Relaxed point defects in LiAl2Te2Sb (Cmc21)

Each is one defect in a periodic cell, named by the atoms that it adds and removes. Nearby atoms may have rearranged, and its site needn't be the most stable one. Unless it was free, the lattice is the bulk crystal's, which may come from another functional.

Li in place of one Te atom (Al16Li9Sb8Te15, charge -2, atomic moments summing to 0.4 μB), loosely relaxed in r2SCAN+rVV10:
48
Lattice="-8.5711 0 7.1552 -8.5711 0 -7.1552 -6.4283 -11.5469 0" pbc="T T T"
Sb -13.02 -6.451 -4.632
Te -11.126 -2.634 -4.486
Te -15.017 -10.277 -4.33
Al -10.857 -5.182 -3.729
Li -8.688 -1.527 -3.676
Al -12.844 -8.917 -3.574
Al -16.915 -8.621 -3.491
Li -11.038 -0.188 -2.648
Sb -15.101 -5.098 -1.219
Te -8.659 -8.884 -1.06
Sb -10.836 -5.197 -1.032
Sb -6.542 -5.053 -0.979
Te -12.959 -8.927 -0.942
Te -17.115 -8.845 -0.859
Te -13.081 -1.376 -0.944
Te -8.844 -1.397 -0.904
Te -4.543 -1.387 -0.73
Al -8.636 -6.471 -0.155
Al -4.439 -6.486 -0.165
Al -13.025 -6.43 -0.163
Al -17.197 -6.314 -0.09
Al -10.925 -2.732 -0.065
Li -10.737 -10.255 0.043
Li -19.368 -10.232 0.032
Al -15.179 -2.765 -0.01
Al -2.405 -2.702 0.023
Li -6.599 -10.206 0.064
Li -15.046 -10.355 0.314
Al -6.615 -2.713 0.613
Te -13.66 -11.466 2.429
Sb -13.011 -6.636 2.544
Sb -8.501 -6.223 2.537
Sb -17.26 -6.412 2.577
Te -10.922 -2.772 2.576
Te -15.046 -2.735 2.596
Te -19.275 -10.178 2.76
Te -10.352 -10.007 2.802
Al -6.388 -4.556 3.079
Li -5.246 -1.762 3.248
Al -16.745 -9.053 3.341
Al -10.843 -5.282 3.424
Al -12.825 -9.196 3.498
Al -15.096 -5.219 3.493
Li -12.997 -1.247 3.638
Li -9.01 -1.295 3.758
Te -12.974 -8.987 6.14
Sb -10.856 -5.164 6.13
Te -8.787 -1.38 6.449

Li in place of one Sb atom (Al16Li9Sb7Te16, charge +2), relaxed in r2SCAN+rVV10:
48
Lattice="-8.5711 0 7.1552 -8.5711 0 -7.1552 -6.4283 -11.5469 0" pbc="T T T"
Sb -12.822 -6.377 -4.367
Te -10.774 -2.567 -4.376
Te -15.179 -10.181 -4.314
Al -15.036 -5.012 -3.696
Al -10.584 -5.04 -3.598
Li -8.389 -1.476 -3.631
Li -12.962 -1.012 -3.559
Al -13.006 -8.928 -3.518
Al -17.289 -8.809 -3.445
Al -12.929 -6.314 -1.261
Sb -15.187 -5.069 -1.032
Sb -6.367 -5.096 -0.974
Te -12.992 -8.865 -0.86
Sb -10.638 -5.063 -0.897
Te -17.252 -8.945 -0.849
Te -8.739 -8.906 -0.84
Te -12.869 -1.36 -0.766
Te -4.242 -1.394 -0.787
Te -8.552 -1.312 -0.847
Te -17.077 -1.343 -0.608
Al -8.458 -6.408 -0.126
Li -19.448 -10.254 0.047
Al -17.167 -6.511 0.023
Al -6.433 -2.63 0.03
Li -10.839 -10.428 0.114
Li -6.518 -10.207 0.105
Al -4.325 -6.395 0.067
Al -10.681 -2.577 0.07
Li -15.133 -10.274 0.181
Al -14.933 -2.724 0.158
Al -2.101 -2.638 0.176
Li -10.893 -7.745 0.739
Sb -8.57 -6.401 2.577
Te -6.454 -2.564 2.645
Sb -17.117 -6.505 2.692
Te -14.829 -3.193 2.713
Te -10.746 -2.508 2.716
Te -19.485 -10.273 2.805
Te -11.091 -9.657 2.803
Te -15.109 -10.07 2.906
Al -14.65 -5.771 3.541
Li -13.049 -1.373 3.647
Al -17.37 -8.945 3.655
Al -13.33 -8.205 3.731
Al -10.277 -4.786 3.751
Li -8.525 -1.179 3.794
Te -12.995 -8.793 6.297
Sb -10.708 -5.11 6.334

Li in place of one Sb atom (Al16Li9Sb7Te16, charge +4), loosely relaxed in r2SCAN+rVV10:
48
Lattice="-8.5711 0 7.1552 -8.5711 0 -7.1552 -6.4283 -11.5469 0" pbc="T T T"
Sb -12.898 -6.371 -4.524
Te -10.723 -2.599 -4.409
Te -15.018 -10.164 -4.264
Al -10.717 -5.079 -3.679
Al -15.063 -5.035 -3.698
Li -12.913 -1.262 -3.584
Al -12.879 -8.845 -3.502
Al -6.926 -4.774 -3.471
Li -8.561 -1.257 -3.514
Al -17.129 -8.871 -3.393
Al -12.929 -6.256 -1.013
Sb -10.624 -5.064 -0.971
Sb -15.178 -5.012 -1.014
Sb -6.39 -5.043 -0.916
Te -17.211 -8.949 -0.814
Te -8.583 -8.894 -0.765
Te -12.936 -8.81 -0.828
Te -4.321 -1.46 -0.755
Te -12.913 -1.315 -0.833
Te -8.603 -1.339 -0.794
Li -10.771 -10.449 -0.176
Al -8.475 -6.381 -0.089
Al -4.268 -6.397 -0.09
Li -15.045 -10.295 0.044
Al -17.14 -6.49 -0.042
Al -15.078 -2.562 -0.013
Al -10.763 -2.598 0.011
Li -19.292 -10.324 0.195
Li -6.477 -10.318 0.198
Al -6.499 -2.604 0.151
Al -2.146 -2.635 0.154
Li -10.82 -7.857 0.8
Sb -17.154 -6.462 2.626
Sb -8.599 -6.462 2.597
Te -14.959 -2.566 2.611
Te -10.968 -2.643 2.631
Te -10.754 -10.035 2.694
Te -6.569 -2.556 2.74
Te -15.068 -10.136 2.797
Te -19.291 -10.141 2.9
Li -8.798 -1.275 3.609
Al -10.251 -4.794 3.727
Al -17.186 -8.851 3.781
Li -12.948 -1.168 3.756
Al -12.914 -9.462 3.985
Sb -10.675 -5.1 6.296
Te -8.67 -1.294 6.343
Te -12.888 -8.936 6.465

Li in place of one Sb atom (Al16Li9Sb7Te16, charge -2), loosely relaxed in r2SCAN+rVV10:
48
Lattice="-8.5711 0 7.1552 -8.5711 0 -7.1552 -6.4283 -11.5469 0" pbc="T T T"
Te -14.993 -10.21 -4.466
Sb -12.86 -6.547 -4.508
Te -10.752 -2.822 -4.486
Al -17.141 -8.851 -3.624
Li -12.866 -1.33 -3.621
Li -8.684 -1.305 -3.601
Al -14.925 -5.233 -3.458
Al -12.846 -9 -3.44
Al -10.803 -5.254 -3.433
Sb -6.384 -5.141 -1.172
Te -17.166 -8.869 -0.994
Te -8.549 -8.863 -0.998
Te -12.874 -8.782 -0.907
Te -12.878 -1.359 -0.856
Te -8.576 -1.429 -0.847
Te -4.307 -1.38 -0.786
Sb -14.796 -5.258 -0.7
Sb -10.93 -5.27 -0.636
Li -14.959 -10.271 -0.16
Li -19.392 -10.173 -0.136
Li -10.752 -10.212 -0.139
Li -6.318 -10.151 -0.126
Al -17.162 -6.358 -0.142
Al -8.532 -6.354 -0.141
Al -4.28 -6.412 -0.04
Al -6.43 -2.761 -0.006
Al -15.029 -2.708 0.005
Al -10.731 -2.707 0.045
Al -2.168 -2.741 0.012
Al -12.798 -6.206 1.728
Te -15.001 -10.212 2.622
Te -10.639 -10.24 2.625
Sb -17.223 -6.371 2.6
Sb -8.479 -6.375 2.592
Te -15.057 -2.558 2.628
Te -19.258 -10.203 2.692
Te -6.406 -2.8 2.651
Te -10.66 -2.545 2.662
Al -12.816 -8.66 2.811
Al -14.872 -5.147 3.084
Al -10.804 -5.133 3.147
Al -17.104 -8.852 3.525
Li -12.866 -1.286 3.595
Li -8.472 -1.283 3.593
Li -12.841 -6.384 4.361
Te -12.854 -8.718 5.8
Sb -10.739 -5.129 6.014
Te -8.618 -1.347 6.354

Li in place of one Sb atom (Al16Li9Sb7Te16, charge -4), loosely relaxed in r2SCAN+rVV10:
48
Lattice="-8.5711 0 7.1552 -8.5711 0 -7.1552 -6.4283 -11.5469 0" pbc="T T T"
Sb -12.847 -6.406 -4.469
Te -10.696 -2.671 -4.473
Te -14.945 -10.171 -4.329
Al -17.112 -8.804 -3.554
Al -10.637 -5.175 -3.584
Li -8.469 -1.363 -3.585
Al -15.03 -5.141 -3.534
Li -12.814 -1.194 -3.547
Al -12.859 -8.831 -3.361
Sb -6.329 -5.137 -1.099
Te -17.064 -8.787 -0.876
Te -8.554 -8.811 -0.906
Sb -10.765 -5.171 -0.893
Te -12.846 -8.805 -0.751
Sb -14.81 -5.162 -0.85
Te -8.533 -1.436 -0.804
Te -12.819 -1.295 -0.773
Te -4.264 -1.32 -0.768
Al -17.146 -6.234 -0.055
Li -14.962 -10.4 0.013
Li -19.309 -10.105 0.019
Li -6.315 -10.114 0
Al -4.254 -6.392 -0.003
Al -8.48 -6.294 -0.038
Al -2.12 -2.705 0.042
Li -10.672 -10.192 0.126
Al -6.362 -2.77 0.056
Al -14.954 -2.686 0.089
Al -10.707 -2.716 0.082
Al -12.619 -6.316 0.938
Li -14.859 -7.86 1.245
Sb -16.955 -6.326 2.664
Sb -8.659 -6.326 2.667
Te -14.92 -2.79 2.678
Te -10.688 -2.801 2.683
Te -6.376 -2.647 2.693
Te -19.311 -10.137 2.832
Te -15.012 -10.14 2.787
Te -10.694 -10.072 2.855
Al -14.122 -5.54 3.141
Al -11.347 -5.484 3.211
Al -12.66 -7.877 3.29
Al -17.124 -8.818 3.598
Li -12.818 -1.321 3.557
Li -8.615 -1.281 3.566
Te -12.808 -8.756 6.067
Sb -10.743 -5.096 6.076
Te -8.547 -1.319 6.391

Li in place of one Sb atom (Al16Li9Sb7Te16, charge +3, atomic moments summing to 0.5 μB), loosely relaxed in r2SCAN+rVV10:
48
Lattice="-8.5711 0 7.1552 -8.5711 0 -7.1552 -6.4283 -11.5469 0" pbc="T T T"
Sb -12.795 -6.362 -4.372
Te -10.713 -2.544 -4.38
Te -15.167 -10.156 -4.316
Al -15.016 -4.991 -3.716
Al -10.57 -5.004 -3.585
Li -8.342 -1.411 -3.612
Al -12.994 -8.912 -3.506
Li -12.929 -0.995 -3.545
Al -17.277 -8.79 -3.443
Al -12.937 -6.32 -1.253
Sb -15.204 -5.09 -1.06
Te -17.264 -8.966 -0.855
Te -12.999 -8.868 -0.854
Sb -10.644 -5.063 -0.896
Sb -6.367 -5.088 -0.947
Te -8.738 -8.908 -0.835
Te -12.896 -1.383 -0.752
Te -4.247 -1.391 -0.79
Te -8.568 -1.312 -0.842
Te -17.088 -1.34 -0.613
Al -8.471 -6.41 -0.131
Li -19.454 -10.281 0.042
Al -17.185 -6.528 -0.02
Al -6.443 -2.608 0.037
Li -10.855 -10.439 0.116
Li -6.534 -10.22 0.113
Al -4.322 -6.391 0.071
Al -14.971 -2.753 0.123
Al -10.697 -2.582 0.073
Li -15.141 -10.287 0.161
Al -2.108 -2.639 0.166
Li -10.902 -7.745 0.71
Sb -8.55 -6.386 2.569
Te -6.418 -2.54 2.648
Sb -17.131 -6.49 2.655
Te -14.814 -3.265 2.704
Te -10.785 -2.492 2.715
Te -19.474 -10.24 2.792
Te -11.083 -9.632 2.793
Te -15.124 -10.09 2.889
Al -14.66 -5.807 3.6
Al -17.354 -8.947 3.674
Al -10.242 -4.759 3.746
Li -13.065 -1.331 3.671
Al -13.334 -8.324 3.77
Li -8.528 -1.206 3.79
Te -13.003 -8.8 6.333
Sb -10.719 -5.108 6.321

Li in place of one Sb atom (Al16Li9Sb7Te16, charge +1, atomic moments summing to 0.4 μB), relaxed in r2SCAN+rVV10:
48
Lattice="-8.5711 0 7.1552 -8.5711 0 -7.1552 -6.4283 -11.5469 0" pbc="T T T"
Te -10.721 -2.603 -4.423
Te -15.14 -10.204 -4.318
Sb -12.875 -6.365 -4.324
Al -15.129 -4.989 -3.68
Al -10.59 -5.064 -3.595
Li -8.367 -1.483 -3.592
Li -12.875 -1.061 -3.55
Al -12.978 -8.934 -3.514
Al -17.244 -8.787 -3.485
Al -12.921 -6.296 -1.311
Sb -15.187 -5.061 -1.018
Te -17.226 -8.928 -0.875
Te -12.978 -8.852 -0.857
Sb -10.629 -5.059 -0.897
Sb -6.366 -5.101 -0.933
Te -8.74 -8.888 -0.848
Te -12.869 -1.356 -0.757
Te -4.254 -1.372 -0.798
Te -8.587 -1.312 -0.803
Te -17.078 -1.336 -0.612
Al -8.459 -6.412 -0.054
Li -19.427 -10.226 0.028
Al -17.204 -6.485 -0.004
Al -6.441 -2.619 0.036
Li -10.823 -10.395 0.128
Li -6.515 -10.19 0.087
Al -4.277 -6.343 0.111
Al -2.109 -2.67 0.112
Al -10.712 -2.596 0.148
Li -15.126 -10.258 0.184
Al -14.936 -2.716 0.167
Li -10.948 -7.642 0.825
Sb -8.66 -6.357 2.627
Sb -17.093 -6.465 2.677
Te -14.776 -3.151 2.737
Te -10.638 -2.677 2.749
Te -6.399 -2.543 2.652
Te -19.434 -10.246 2.795
Te -11.07 -9.668 2.821
Te -15.06 -10.044 2.912
Al -10.969 -5.203 3.516
Al -17.319 -8.905 3.647
Al -14.595 -5.734 3.57
Li -12.873 -1.383 3.596
Al -13.284 -8.151 3.749
Li -8.511 -1.199 3.773
Sb -10.727 -5.12 6.245
Te -12.981 -8.747 6.319

Li in place of one Sb atom (Al16Li9Sb7Te16, charge -1, atomic moments summing to 0.4 μB), loosely relaxed in r2SCAN+rVV10:
48
Lattice="-8.5711 0 7.1552 -8.5711 0 -7.1552 -6.4283 -11.5469 0" pbc="T T T"
Sb -12.858 -6.542 -4.517
Te -10.761 -2.814 -4.501
Te -14.944 -10.193 -4.443
Al -17.111 -8.875 -3.612
Li -12.884 -1.344 -3.623
Li -8.714 -1.281 -3.591
Al -14.919 -5.227 -3.459
Al -10.795 -5.245 -3.462
Al -12.808 -8.969 -3.41
Sb -6.399 -5.15 -1.177
Te -17.147 -8.885 -0.987
Te -8.542 -8.892 -0.996
Te -12.852 -8.753 -0.858
Te -12.9 -1.343 -0.863
Te -8.597 -1.449 -0.844
Te -4.335 -1.395 -0.782
Sb -14.811 -5.234 -0.683
Sb -10.922 -5.254 -0.645
Li -14.949 -10.284 -0.159
Li -19.385 -10.165 -0.126
Li -10.746 -10.242 -0.138
Li -6.308 -10.163 -0.114
Al -17.166 -6.39 -0.133
Al -8.537 -6.398 -0.149
Al -4.292 -6.433 -0.052
Al -6.451 -2.775 0.006
Al -15.04 -2.674 0.024
Al -10.77 -2.682 0.038
Al -2.19 -2.745 0
Al -12.866 -6.256 1.604
Te -10.595 -10.26 2.621
Te -14.965 -10.2 2.603
Sb -17.176 -6.363 2.6
Sb -8.483 -6.403 2.578
Te -15.068 -2.501 2.641
Te -19.234 -10.166 2.698
Te -6.438 -2.802 2.662
Te -10.723 -2.562 2.656
Al -12.747 -8.697 2.847
Al -14.856 -5.065 3.092
Al -10.769 -5.126 3.151
Al -17.064 -8.85 3.529
Li -8.494 -1.28 3.593
Li -12.883 -1.24 3.617
Li -12.862 -6.391 4.354
Te -12.848 -8.736 5.787
Sb -10.745 -5.148 5.999
Te -8.637 -1.36 6.345

Li in place of one Sb atom (Al16Li9Sb7Te16, charge -3, atomic moments summing to 0.4 μB), loosely relaxed in r2SCAN+rVV10:
48
Lattice="-8.5711 0 7.1552 -8.5711 0 -7.1552 -6.4283 -11.5469 0" pbc="T T T"
Sb -12.849 -6.424 -4.48
Te -14.919 -10.184 -4.366
Te -10.71 -2.686 -4.441
Al -17.065 -8.811 -3.557
Li -8.511 -1.349 -3.556
Al -15.016 -5.151 -3.525
Al -10.663 -5.19 -3.55
Li -12.84 -1.211 -3.538
Al -12.835 -8.854 -3.391
Sb -6.331 -5.129 -1.1
Te -17.072 -8.795 -0.88
Te -8.55 -8.83 -0.91
Te -12.857 -8.826 -0.785
Sb -14.818 -5.167 -0.83
Sb -10.779 -5.205 -0.82
Te -8.571 -1.457 -0.78
Te -12.831 -1.304 -0.764
Te -4.277 -1.319 -0.758
Li -14.97 -10.418 -0.003
Li -19.335 -10.094 -0.021
Li -6.284 -10.094 -0.044
Al -4.254 -6.373 -0.012
Al -8.47 -6.324 -0.032
Al -17.151 -6.248 -0.042
Li -10.681 -10.201 0.1
Al -6.378 -2.759 0.06
Al -14.965 -2.679 0.09
Al -10.739 -2.729 0.116
Al -2.125 -2.672 0.071
Al -12.691 -6.379 0.899
Li -14.911 -7.862 1.162
Sb -16.947 -6.311 2.684
Sb -8.647 -6.333 2.678
Te -10.732 -2.844 2.718
Te -14.939 -2.738 2.688
Te -6.397 -2.666 2.7
Te -19.264 -10.126 2.8
Te -14.921 -10.077 2.773
Te -10.655 -10.08 2.831
Al -12.513 -7.934 3.188
Al -14.191 -5.399 3.167
Al -11.307 -5.504 3.357
Al -17.08 -8.812 3.599
Li -12.818 -1.293 3.571
Li -8.619 -1.284 3.572
Te -12.798 -8.689 5.956
Sb -10.73 -5.071 6.122
Te -8.548 -1.309 6.398

Li in place of one Al atom (Al15Li9Sb8Te16, charge -1, atomic moments summing to 0.5 μB), loosely relaxed in r2SCAN+rVV10:
48
Lattice="-8.5711 0 7.1552 -8.5711 0 -7.1552 -6.4283 -11.5469 0" pbc="T T T"
Sb -12.87 -6.433 -4.55
Te -10.728 -2.687 -4.511
Te -14.961 -10.201 -4.397
Al -10.719 -5.151 -3.666
Al -14.985 -5.08 -3.633
Al -17.107 -8.886 -3.536
Al -12.828 -8.88 -3.537
Li -12.904 -1.377 -3.534
Li -8.616 -1.309 -3.538
Sb -15.004 -5.147 -0.951
Sb -10.745 -5.102 -0.984
Sb -6.437 -5.07 -0.968
Te -17.13 -8.875 -0.918
Te -12.836 -8.916 -0.913
Te -8.546 -8.842 -0.908
Te -8.761 -1.264 -0.874
Te -4.179 -1.312 -0.888
Te -12.937 -1.361 -0.791
Al -17.159 -6.405 -0.079
Al -12.855 -6.435 -0.078
Al -4.311 -6.393 -0.088
Al -8.587 -6.347 -0.062
Li -19.254 -10.275 0.012
Li -15.02 -10.278 0.033
Li -10.68 -10.287 0.04
Li -6.412 -10.265 0.013
Al -10.742 -2.617 -0.001
Al -2.17 -2.633 0.019
Li -6.499 -2.395 0.012
Al -15.02 -2.696 0.07
Sb -12.842 -6.457 2.609
Sb -17.132 -6.433 2.612
Sb -8.547 -6.431 2.618
Te -10.719 -2.696 2.626
Te -6.463 -2.702 2.642
Te -15.006 -2.675 2.683
Te -19.248 -10.188 2.756
Te -14.972 -10.238 2.795
Te -10.675 -10.233 2.788
Al -14.973 -5.149 3.516
Al -10.699 -5.149 3.497
Al -17.105 -8.885 3.624
Al -12.827 -8.91 3.628
Li -8.552 -1.383 3.647
Li -12.815 -1.307 3.595
Te -12.832 -8.888 6.247
Sb -10.724 -5.107 6.18
Te -8.559 -1.37 6.386

Al in place of one Te atom (Al17Li8Sb8Te15, charge +1), relaxed in r2SCAN+rVV10:
48
Lattice="-8.5711 0 7.1552 -8.5711 0 -7.1552 -6.4283 -11.5469 0" pbc="T T T"
Sb -12.88 -6.461 -4.53
Te -11.01 -2.7 -4.495
Te -14.937 -10.243 -4.382
Li -8.685 -1.4 -3.896
Al -10.744 -5.173 -3.659
Al -14.987 -5.135 -3.553
Al -17.102 -9.007 -3.515
Al -12.828 -8.909 -3.501
Li -12.909 -1.205 -3.317
Te -8.668 -1.236 -1.155
Sb -10.697 -5.156 -0.982
Sb -6.437 -5.044 -0.952
Te -4.249 -1.325 -0.956
Te -17.143 -8.913 -0.907
Te -12.822 -8.906 -0.886
Te -8.537 -8.876 -0.915
Sb -14.988 -5.174 -0.907
Te -17.135 -1.381 -0.6
Te -12.858 -1.353 -0.618
Al -17.147 -6.444 -0.069
Al -12.824 -6.437 -0.055
Al -8.534 -6.412 -0.066
Al -4.307 -6.371 -0.059
Al -10.604 -2.663 -0.13
Al -6.532 -2.446 -0.137
Li -14.989 -10.26 -0.025
Li -10.664 -10.272 0.011
Li -19.294 -10.191 0.074
Li -6.397 -10.211 0.06
Al -14.973 -2.756 0.134
Al -2.221 -2.69 0.057
Al -7.169 -3.112 2.236
Te -9.966 -2.804 2.501
Sb -8.49 -6.574 2.623
Sb -17.135 -6.373 2.6
Sb -12.789 -6.374 2.618
Te -14.953 -10.063 2.714
Te -14.9 -2.67 2.733
Te -10.728 -10.253 2.77
Te -19.216 -10.183 2.801
Li -12.622 -1.351 3.391
Al -14.97 -5.156 3.528
Al -10.577 -5.241 3.532
Al -17.121 -8.803 3.63
Al -12.79 -8.824 3.647
Li -9.207 -0.688 4.077
Te -12.854 -8.847 6.249
Sb -10.701 -5.127 6.194

Al in place of one Te atom (Al17Li8Sb8Te15, charge +3), relaxed in r2SCAN+rVV10:
48
Lattice="-8.5711 0 7.1552 -8.5711 0 -7.1552 -6.4283 -11.5469 0" pbc="T T T"
Sb -12.804 -6.527 -4.533
Te -11.053 -2.733 -4.488
Te -14.994 -10.243 -4.293
Al -14.904 -5.055 -3.777
Al -10.697 -5.2 -3.646
Al -12.851 -8.955 -3.456
Al -17.089 -8.85 -3.481
Li -8.961 -1.242 -3.384
Li -12.824 -1.047 -3.269
Al -6.635 -2.693 -1.622
Sb -10.696 -5.094 -0.975
Sb -14.972 -5.004 -1.044
Te -17.164 -8.851 -0.875
Te -8.579 -8.911 -0.891
Te -12.881 -8.812 -0.863
Sb -6.413 -5.235 -0.856
Te -12.881 -1.267 -0.587
Te -8.561 -1.352 -0.526
Te -4.548 -1.521 -0.404
Al -17.058 -6.382 -0.101
Al -12.858 -6.334 -0.105
Li -15 -10.139 0.043
Al -8.653 -6.471 -0.032
Al -4.132 -6.493 -0.046
Al -15.052 -2.581 0.002
Li -10.763 -10.168 0.051
Al -10.76 -2.711 0.138
Al -2.11 -2.739 0.067
Li -19.298 -10.132 0.167
Li -6.426 -10.131 0.157
Al -5.79 -3.398 1.281
Sb -17.105 -6.433 2.608
Sb -12.79 -6.387 2.589
Sb -8.505 -6.393 2.621
Te -14.96 -10.161 2.773
Te -10.672 -10.134 2.769
Te -15.187 -2.664 2.849
Te -10.666 -2.638 2.759
Te -19.259 -10.25 2.887
Al -14.949 -5.237 3.514
Al -10.651 -5.13 3.504
Al -12.83 -8.844 3.612
Al -17.12 -8.893 3.654
Li -12.853 -1.305 3.689
Li -8.603 -1.165 3.711
Te -12.869 -8.903 6.224
Sb -10.655 -5.135 6.173
Te -8.64 -1.247 6.483

Al in place of one Te atom (Al17Li8Sb8Te15, charge +5), relaxed in r2SCAN+rVV10:
48
Lattice="-8.5711 0 7.1552 -8.5711 0 -7.1552 -6.4283 -11.5469 0" pbc="T T T"
Sb -13.258 -6.606 -4.63
Te -10.931 -2.825 -4.571
Al -11.349 -8.185 -3.617
Al -10.997 -5.213 -3.643
Al -15.302 -4.983 -3.647
Li -8.72 -1.776 -3.549
Li -12.948 -1.446 -3.487
Al -14.445 -7.505 -2.292
Te -16.594 -8.834 -1.304
Te -12.399 -8.735 -1.189
Sb -6.552 -5.188 -1.007
Sb -10.758 -5.041 -1.005
Te -8.45 -8.996 -0.94
Sb -15.094 -5.162 -0.922
Te -4.38 -1.469 -0.851
Te -8.609 -1.391 -0.894
Te -12.902 -1.358 -0.818
Al -4.446 -6.557 -0.251
Li -6.242 -10.414 -0.159
Al -8.678 -6.492 -0.228
Li -18.964 -10.323 -0.1
Al -17.288 -6.45 -0.07
Li -14.518 -10.464 -0.047
Li -10.43 -10.536 0.044
Al -12.78 -6.328 0.017
Al -2.259 -2.788 -0.011
Al -6.515 -2.735 0.004
Al -15.019 -2.596 0.059
Al -10.747 -2.606 0.067
Sb -8.796 -6.287 2.446
Te -19.038 -10.394 2.618
Te -14.866 -10.348 2.644
Sb -17.386 -6.638 2.626
Sb -13.026 -6.544 2.627
Te -15.08 -2.84 2.625
Te -6.555 -2.611 2.628
Te -10.764 -10.371 2.721
Te -10.857 -2.613 2.669
Al -15.195 -5.27 3.499
Al -10.972 -5.064 3.464
Al -16.936 -9.124 3.586
Al -12.871 -9.004 3.603
Al -9.262 -8.549 3.568
Li -13.057 -1.383 3.623
Li -8.707 -1.354 3.665
Sb -10.851 -5.233 6.145
Te -12.623 -9.028 6.214
Te -8.667 -1.482 6.374

Al in place of one Te atom (Al17Li8Sb8Te15, charge -1), relaxed in r2SCAN+rVV10:
48
Lattice="-8.5711 0 7.1552 -8.5711 0 -7.1552 -6.4283 -11.5469 0" pbc="T T T"
Sb -12.922 -6.463 -4.558
Te -11.179 -2.659 -4.462
Te -14.968 -10.267 -4.361
Li -8.725 -1.48 -3.884
Al -15.038 -4.956 -3.79
Al -10.804 -5.136 -3.676
Al -17.135 -8.977 -3.526
Al -12.854 -8.903 -3.523
Li -13.394 -1.227 -3.31
Te -8.621 -1.357 -1.125
Sb -14.989 -5.159 -1.045
Sb -10.702 -5.151 -0.988
Sb -6.43 -5.1 -0.984
Te -17.13 -8.902 -0.906
Te -12.833 -8.907 -0.902
Te -8.569 -8.902 -0.937
Te -4.331 -1.398 -0.946
Te -12.838 -1.38 -0.622
Te -17.201 -1.398 -0.504
Li -14.983 -10.346 -0.061
Al -17.12 -6.404 -0.104
Al -12.862 -6.414 -0.098
Al -8.54 -6.431 -0.077
Al -4.307 -6.422 -0.093
Li -10.69 -10.343 -0.002
Al -10.579 -2.679 -0.03
Li -19.278 -10.228 0.055
Li -6.422 -10.224 0.067
Al -14.984 -2.775 0.106
Al -2.304 -2.702 0.082
Al -6.551 -2.623 0.117
Sb -8.497 -6.562 2.606
Sb -12.775 -6.357 2.579
Sb -17.175 -6.334 2.575
Te -9.933 -2.719 2.579
Al -6.946 -2.537 2.638
Te -14.997 -10.022 2.695
Te -14.862 -2.692 2.717
Te -10.717 -10.275 2.779
Te -19.245 -10.198 2.791
Li -12.479 -1.413 3.429
Al -14.97 -5.179 3.515
Al -10.561 -5.167 3.48
Al -17.161 -8.78 3.604
Al -12.795 -8.82 3.58
Li -8.325 -0.78 4.067
Te -12.854 -8.904 6.202
Sb -10.716 -5.137 6.167

Al in place of one Te atom (Al17Li8Sb8Te15, charge -3), relaxed in r2SCAN+rVV10:
48
Lattice="-8.5711 0 7.1552 -8.5711 0 -7.1552 -6.4283 -11.5469 0" pbc="T T T"
Al -14.764 -10.554 -4.875
Sb -12.836 -6.438 -4.467
Te -10.756 -2.64 -4.487
Al -14.99 -5.119 -3.659
Al -16.49 -9.244 -3.629
Al -13.293 -9.016 -3.602
Al -10.709 -5.117 -3.649
Li -12.894 -1.193 -3.57
Li -8.719 -1.174 -3.426
Sb -6.412 -5.095 -0.964
Te -17.114 -8.873 -0.939
Te -12.892 -8.836 -0.911
Te -8.631 -8.808 -0.935
Sb -14.989 -5.077 -0.947
Sb -10.684 -5.09 -0.944
Te -12.905 -1.324 -0.777
Te -4.315 -1.325 -0.796
Te -8.613 -1.295 -0.716
Li -6.47 -10.241 -0.351
Al -17.12 -6.433 -0.073
Al -12.838 -6.393 -0.061
Al -8.535 -6.373 0.02
Al -4.287 -6.4 0.008
Al -2.176 -2.679 0.049
Li -19.255 -10.183 0.107
Li -10.75 -10.182 0.088
Li -15.001 -10.144 0.141
Al -10.757 -2.651 0.085
Al -6.452 -2.651 0.062
Al -15.058 -2.634 0.095
Sb -17.114 -6.386 2.607
Sb -12.803 -6.379 2.615
Sb -8.497 -6.552 2.688
Te -15.158 -2.583 2.721
Te -10.829 -2.636 2.697
Te -6.462 -2.619 2.678
Te -19.344 -10.106 2.826
Te -10.571 -10.147 2.794
Te -14.95 -10.12 2.869
Al -10.613 -5.151 3.501
Al -14.965 -5.101 3.484
Li -8.651 -1.246 3.482
Al -17.194 -8.855 3.599
Al -12.695 -8.863 3.603
Li -12.988 -1.174 3.583
Te -12.836 -8.846 6.233
Sb -10.716 -5.132 6.205
Te -8.631 -1.422 6.236

Al in place of one Te atom (Al17Li8Sb8Te15, charge +2, atomic moments summing to 0.4 μB), relaxed in r2SCAN+rVV10:
48
Lattice="-8.5711 0 7.1552 -8.5711 0 -7.1552 -6.4283 -11.5469 0" pbc="T T T"
Sb -12.833 -6.468 -4.568
Te -14.913 -10.227 -4.378
Te -10.94 -2.665 -4.443
Li -8.637 -1.362 -3.758
Al -10.724 -5.147 -3.669
Al -17.047 -8.964 -3.511
Al -12.791 -8.913 -3.509
Al -14.926 -5.258 -3.519
Li -12.932 -1.166 -3.408
Sb -6.416 -5.166 -1.018
Sb -10.694 -5.147 -1.001
Te -8.619 -1.264 -0.984
Te -17.117 -8.874 -0.915
Te -12.815 -8.88 -0.905
Te -8.531 -8.914 -0.937
Sb -14.981 -5.11 -0.895
Te -4.318 -1.348 -0.782
Te -12.865 -1.313 -0.694
Al -6.526 -2.649 -0.183
Al -8.556 -6.452 -0.13
Al -17.139 -6.412 -0.088
Al -12.82 -6.419 -0.08
Al -4.268 -6.428 -0.092
Al -10.67 -2.663 -0.131
Li -14.966 -10.212 -0.021
Li -10.681 -10.232 0.012
Li -19.243 -10.193 0.075
Li -6.385 -10.204 0.068
Al -14.978 -2.671 0.125
Al -2.206 -2.688 0.109
Al -7.476 -3.398 2.193
Te -10.152 -2.779 2.531
Sb -8.525 -6.488 2.574
Sb -17.133 -6.368 2.58
Sb -12.816 -6.379 2.596
Te -10.671 -10.168 2.744
Te -14.928 -10.059 2.694
Te -14.878 -2.631 2.728
Te -19.191 -10.191 2.795
Al -10.649 -5.225 3.545
Al -14.98 -5.127 3.456
Al -17.093 -8.805 3.608
Al -12.78 -8.821 3.636
Li -12.686 -1.288 3.598
Li -9.111 -0.696 4.039
Te -12.819 -8.893 6.239
Sb -10.703 -5.11 6.201
Te -8.594 -1.356 6.545
